Relaxed structures: amorphous Fe63Si19Ta18

A learned potential made each cell by melting and quenching, and DFT then relaxed it at 0 K.

A cell of the glass, with its volume free (Fe63Si19Ta18), relaxed in r2SCAN:
100
Lattice="10.8832 0 0 0 10.8832 0 0 0 10.8832" pbc="T T T"
Ta 9.864 1.351 0.071
Si 5.289 3.275 0.132
Fe 9.884 9.234 0.175
Ta 7.55 10.343 0.157
Fe 3.062 10.574 0.218
Fe 3.826 7.949 0.582
Fe 6.405 8.165 0.612
Si 1.619 1.716 0.702
Fe 4.995 5.777 0.859
Fe 1.8 6.444 1.057
Si 10.347 6.764 1.217
Fe 0.767 10.421 1.216
Si 0.194 3.875 1.32
Ta 3.016 4.179 1.259
Fe 4.974 10.1 1.508
Fe 8.608 2.944 1.726
Si 7.132 6.309 1.69
Fe 4.291 1.943 2.065
Fe 6.793 1.304 2.191
Fe 8.473 8.065 2.277
Fe 9.207 10.629 2.29
Fe 0.05 1.468 2.413
Fe 9.072 5.148 2.414
Fe 0.106 8.552 2.446
Ta 5.985 4.191 2.619
Ta 2.636 8.842 2.625
Fe 2.441 0.517 2.716
Si 6.982 9.776 2.721
Fe 5.469 7.892 2.832
Fe 3.521 6.428 2.881
Fe 1.844 2.937 3.061
Ta 1.104 5.612 3.346
Fe 10.403 3.446 3.599
Fe 4.888 10.69 3.717
Si 9.134 1.479 3.813
Si 0.363 10.362 3.8
Fe 9.996 7.137 3.992
Fe 3.748 4.099 4.11
Fe 7.86 3.378 4.277
Ta 7.615 6.244 4.305
Si 5.643 2.174 4.359
Fe 9.118 9.307 4.531
Fe 7.227 0.339 4.639
Fe 3.289 1.725 4.567
Si 5.042 6.098 4.572
Fe 0.722 1.478 4.935
Fe 1.122 8.334 4.923
Fe 6.657 8.77 4.888
Fe 2.46 10.463 4.945
Fe 9.784 5.07 5.034
Ta 4.09 8.516 5.168
Fe 2.787 6.34 5.326
Fe 6.037 4.269 5.546
Ta 1.599 3.749 5.675
Fe 9.651 2.897 5.865
Si 0.584 6.26 5.883
Fe 9.244 0.485 5.962
Ta 4.918 0.276 6.263
Fe 4.323 2.841 6.403
Fe 0.37 10.174 6.451
Si 8.09 4.716 6.582
Ta 9.185 7.447 6.559
Fe 7.514 9.87 6.779
Ta 7.071 2.086 6.857
Ta 6.369 6.809 6.852
Fe 4.235 5.064 6.988
Fe 2.446 1.315 7.088
Si 2.717 9.813 7.152
Si 0.096 1.611 7.285
Si 3.679 7.279 7.478
Fe 5.242 9.065 7.688
Ta 10.491 4.766 7.76
Fe 1.98 5.543 7.777
Ta 1.055 7.919 7.841
Si 2.557 3.382 8.136
Fe 6.407 4.262 8.345
Fe 9.047 2.804 8.373
Ta 9.072 0.086 8.588
Fe 5.012 2.296 8.606
Fe 6.432 0.164 8.67
Fe 8.255 5.928 8.69
Fe 3.9 0.16 8.771
Si 7.427 8.517 8.809
Fe 9.792 8.545 8.839
Fe 3.187 8.776 9.232
Ta 1.106 10.735 9.262
Fe 0.584 2.424 9.378
Fe 4.039 4.642 9.497
Ta 5.485 6.801 9.474
Fe 10.814 6.485 9.777
Si 2.647 6.574 9.776
Fe 7.337 2.173 9.911
Fe 3.167 2.175 10.078
Fe 1.372 4.51 10.085
Si 5.177 9.503 10.079
Fe 9.548 4.125 10.347
Fe 8.442 7.136 10.654
Fe 5.314 0.953 10.78
Fe 1.305 8.462 10.768
Fe 7.123 4.717 10.874

A cell of the glass, with its volume free (Fe63Si19Ta18), relaxed in r2SCAN:
100
Lattice="10.8881 0 0 0 10.8881 0 0 0 10.8881" pbc="T T T"
Fe 6.098 3.116 0.034
Ta 2.459 0.145 0.063
Fe 2.855 8.504 0.147
Fe 3.459 2.823 0.201
Fe 1.04 4.513 0.29
Ta 7.525 7.17 0.35
Si 4.971 7.503 0.255
Fe 8.141 4.364 0.62
Ta 10.288 0.232 0.927
Si 4.892 0.955 0.909
Fe 5.485 5.245 1.168
Si 9.821 8.411 1.218
Fe 10.218 3.016 1.265
Ta 1.248 6.82 1.293
Si 8.107 1.906 1.366
Si 1.614 2.45 1.67
Fe 7.654 9.849 1.651
Fe 9.751 5.786 1.807
Fe 2.906 4.633 1.869
Fe 3.673 7.046 2.15
Fe 1.34 9.376 2.136
Ta 4.458 9.573 2.248
Fe 4.506 2.938 2.28
Si 6.641 3.534 2.518
Fe 6.082 7.638 2.482
Fe 7.479 5.638 2.634
Fe 3.253 1.025 2.707
Fe 6.408 0.889 2.835
Fe 0.452 4.283 2.982
Fe 8.517 7.71 2.995
Fe 0.74 0.741 3.2
Fe 9.055 0.918 3.235
Fe 8.91 3.447 3.178
Fe 9.881 9.632 3.304
Fe 0.112 7.364 3.597
Si 2.097 5.785 3.657
Ta 4.888 5.39 3.753
Si 2.568 10.2 4.041
Ta 2.708 3.241 4.198
Fe 2.534 7.933 4.186
Fe 7.184 9.495 4.2
Fe 9.357 5.571 4.35
Fe 5.594 2.456 4.49
Fe 4.703 0.189 4.562
Si 7.029 6.852 4.63
Fe 4.896 8.199 4.591
Fe 7.146 4.392 4.773
Si 8.131 2.14 5.076
Ta 10.761 2.303 5.145
Fe 0.625 9.506 5.092
Fe 9.361 10.702 5.389
Fe 2.12 1.118 5.481
Fe 3.245 5.933 5.636
Ta 9.375 7.97 5.615
Ta 0.688 4.903 5.749
Fe 6.829 0.419 5.81
Si 4.559 3.951 6.032
Fe 2.856 9.929 6.404
Fe 8.117 5.754 6.487
Fe 6.73 8.191 6.456
Si 5.203 9.843 6.515
Fe 2.442 3.229 6.708
Fe 6.755 3.157 6.718
Si 9.329 3.788 6.723
Ta 1.439 7.465 6.721
Fe 4.038 7.872 6.781
Si 0.428 0.137 6.901
Ta 4.512 1.463 7.028
Ta 5.754 5.99 7.04
Si 8.243 9.685 7.278
Fe 10.183 6.162 7.546
Ta 8.88 1.283 7.572
Fe 0.393 2.486 7.824
Fe 3.194 5.39 7.849
Fe 10.451 8.781 8.09
Fe 2.29 0.83 8.289
Fe 8.155 7.376 8.3
Fe 6.391 10.649 8.43
Fe 5.022 3.78 8.57
Fe 0.985 4.757 8.564
Fe 1.875 9.342 8.592
Si 6.7 2.089 8.78
Ta 7.822 4.547 8.808
Si 4.078 10.02 8.788
Fe 6.032 8.265 8.857
Si 2.706 3.097 8.963
Fe 3.707 7.559 9.018
Fe 0.068 0.194 9.249
Fe 1.406 6.98 9.349
Fe 4.593 1.333 9.547
Fe 5.835 5.791 9.65
Si 10.099 3.972 9.849
Ta 8.667 9.578 9.904
Fe 9.084 1.914 10.079
Ta 9.952 6.638 10.098
Fe 0.823 2.223 10.245
Ta 3.4 5.381 10.405
Fe 0.552 8.99 10.544
Fe 7.095 0.665 10.629
Fe 5.585 9.76 10.789

A cell of the glass, with its volume free (Fe63Si19Ta18), relaxed in r2SCAN:
100
Lattice="10.8982 0 0 0 10.8982 0 0 0 10.8982" pbc="T T T"
Ta 1.868 4.653 0.048
Fe 9.028 0.187 0.222
Si 10.094 5.023 0.197
Fe 0.613 7.203 0.16
Fe 7.388 8.856 0.175
Fe 6.562 0.387 0.294
Fe 5.706 2.591 0.312
Fe 7.772 4.11 0.544
Fe 10.283 2.397 0.566
Ta 4.803 5.152 0.713
Fe 2.894 6.87 0.845
Si 9.748 8.928 0.94
Fe 3.335 2.778 1.143
Fe 5.002 9.767 1.17
Fe 8.873 6.775 1.514
Ta 2.271 0.326 1.566
Fe 5.753 7.536 1.835
Fe 1.049 8.784 1.829
Si 4.858 1.097 1.921
Ta 7.855 1.901 1.918
Fe 1.071 3.176 2.111
Fe 10.223 0.173 2.335
Fe 9.383 4.301 2.324
Si 7.036 5.447 2.291
Si 3.266 8.788 2.265
Fe 7.805 10.063 2.341
Fe 5.518 3.418 2.576
Ta 0.684 5.949 2.621
Fe 3.077 4.349 2.991
Fe 3.318 6.589 3.118
Fe 10.175 8.122 3.237
Fe 9.958 2.36 3.523
Fe 7.342 7.923 3.544
Si 1.191 1.314 3.627
Fe 3.412 2.034 3.723
Fe 3.914 10.553 3.804
Fe 5.373 5.743 3.851
Fe 8.76 6.119 3.896
Fe 0.812 9.965 3.864
Fe 5.912 1.465 3.973
Si 4.888 8.103 4.1
Fe 8.298 0.996 4.334
Ta 7.56 3.662 4.402
Si 9.266 9.836 4.428
Si 10.163 4.408 4.62
Ta 2.128 8.132 4.705
Ta 6.549 10.052 4.849
Fe 4.979 3.6 4.972
Fe 1.814 5.152 5
Fe 0.866 2.914 5.222
Si 10.701 6.776 5.192
Fe 10.624 0.683 5.381
Fe 8.597 7.998 5.71
Ta 2.22 0.256 5.94
Si 2.965 2.998 5.96
Fe 4.232 9.355 5.96
Fe 4.622 1.143 6.062
Si 6.207 5.298 6.061
Fe 6.277 7.628 6.097
Si 6.95 1.503 6.177
Fe 8.543 5.594 6.248
Ta 3.816 6.521 6.222
Fe 0.076 9.117 6.309
Ta 9.296 2.654 6.67
Ta 8.749 10.586 6.902
Fe 10.854 4.746 6.96
Fe 1.313 6.711 6.996
Fe 6.996 3.54 7.285
Fe 6.114 10.108 7.288
Fe 4.628 3.723 7.385
Fe 2.385 8.783 7.355
Si 0.877 2.136 7.476
Si 9.79 7.31 7.657
Fe 2.264 4.411 8.027
Fe 3.124 1.845 8.076
Fe 4.55 8.211 8.117
Si 3.817 10.545 8.108
Ta 5.388 5.849 8.537
Ta 7.285 8.032 8.473
Ta 5.71 1.522 8.604
Fe 1.426 10.802 8.569
Ta 8.56 5.098 8.731
Fe 10.219 0.995 8.946
Fe 0.716 8.288 8.891
Fe 0.318 5.832 9.086
Fe 10.665 3.449 9.195
Fe 2.793 6.659 9.189
Fe 9.656 9.484 9.243
Si 7.593 10.6 9.218
Fe 6.33 3.948 9.53
Ta 8.213 2.293 9.685
Si 3.915 3.422 9.708
Fe 5.417 9.834 9.675
Fe 1.636 2.037 10.055
Fe 9.316 7.235 10.057
Ta 2.784 9.117 10.316
Fe 3.913 0.853 10.442
Si 5.029 7.638 10.449
Fe 7.078 6.318 10.725
Fe 0.454 10.421 10.791

A cell of the glass, with its volume free (Fe63Si19Ta18), relaxed in r2SCAN:
100
Lattice="10.8833 0 0 0 10.8833 0 0 0 10.8833" pbc="T T T"
Fe 2.554 1.485 0.237
Fe 7.3 2.359 0.152
Si 2.181 4.035 0.538
Fe 6.893 4.769 0.525
Fe 5.809 9.654 0.518
Fe 9.984 1.559 0.749
Fe 10.017 9.846 0.667
Fe 1.738 6.466 0.939
Fe 6.716 7.21 0.853
Fe 4.209 5.485 1.142
Si 7.839 9.22 1.537
Ta 5.125 0.915 1.622
Fe 10.711 4.708 1.617
Fe 3.184 9.866 1.713
Si 0.951 0.165 1.814
Fe 7.943 0.728 1.832
Fe 9.477 7.478 1.868
Fe 1.112 2.54 2.036
Fe 1.017 8.626 1.998
Fe 3.733 3.195 2.201
Fe 9.038 3.022 2.277
Fe 8.21 5.475 2.302
Fe 5.182 8.502 2.402
Ta 6.273 3.506 2.664
Si 5.765 6.151 2.706
Fe 2.152 4.811 2.82
Fe 2.892 1.087 2.851
Si 0.489 6.589 3.054
Ta 3.115 7.307 3.148
Ta 9.721 10.045 3.202
Fe 7.596 7.748 3.419
Fe 6.467 10.208 3.359
Si 0.157 3.633 3.812
Fe 7.243 1.448 4.015
Fe 4.724 2.028 4.074
Fe 9.596 1.434 4.224
Fe 9.54 5.533 4.272
Ta 3.958 10.232 4.43
Ta 1.12 0.87 4.527
Si 8.421 3.463 4.515
Fe 6.978 5.442 4.519
Si 1.327 8.902 4.494
Fe 2.462 3.127 4.583
Ta 4.298 5.019 4.721
Si 5.517 7.63 4.752
Fe 10.009 7.877 4.755
Ta 1.513 5.742 5.301
Ta 7.821 9.828 5.512
Fe 3.285 7.957 5.612
Fe 5.753 0.664 5.727
Fe 6.295 3.345 5.721
Fe 7.846 7.236 5.763
Fe 10.41 10.066 5.82
Si 4.154 2.443 6.26
Ta 10.793 3.43 6.342
Fe 8.21 4.649 6.459
Si 10.062 6.063 6.499
Fe 1.976 10.234 6.479
Ta 8.298 1.76 6.597
Fe 5.193 9.013 6.697
Fe 2.058 1.781 6.798
Fe 6.068 5.983 6.78
Fe 1.024 7.843 6.822
Fe 2.647 4.106 7.04
Si 9.471 8.367 7.09
Si 10.845 0.967 7.29
Fe 4.14 0.217 7.535
Ta 3.476 6.636 7.608
Si 6.627 10.792 7.805
Fe 5.858 2.14 7.916
Fe 1.04 5.454 7.911
Si 4.823 4.351 8.017
Fe 7.342 8.586 8.011
Fe 9.067 10.484 7.958
Fe 8.111 6.415 8.084
Fe 2.95 9.063 8.351
Fe 9.717 4.511 8.457
Fe 0.289 9.332 8.571
Fe 3.492 2.409 8.692
Fe 10.267 6.972 8.731
Fe 1.957 0.413 8.82
Ta 7.318 3.931 8.852
Fe 9.188 2.074 9.027
Fe 5.407 9.094 9.159
Ta 0.912 2.884 9.305
Fe 1.701 7.342 9.393
Ta 5.906 6.432 9.454
Fe 3.027 5.199 9.613
Si 10.681 0.405 9.774
Fe 5.575 0.974 9.895
Fe 0.379 5.289 10.228
Fe 8.328 8.245 10.186
Si 3.768 10.476 10.227
Ta 7.939 10.879 10.192
Fe 8.778 5.979 10.548
Ta 4.841 3.404 10.644
Fe 1.556 9.651 10.696
Si 9.313 3.701 10.771
Si 10.773 7.751 10.827
Ta 3.739 7.835 10.867
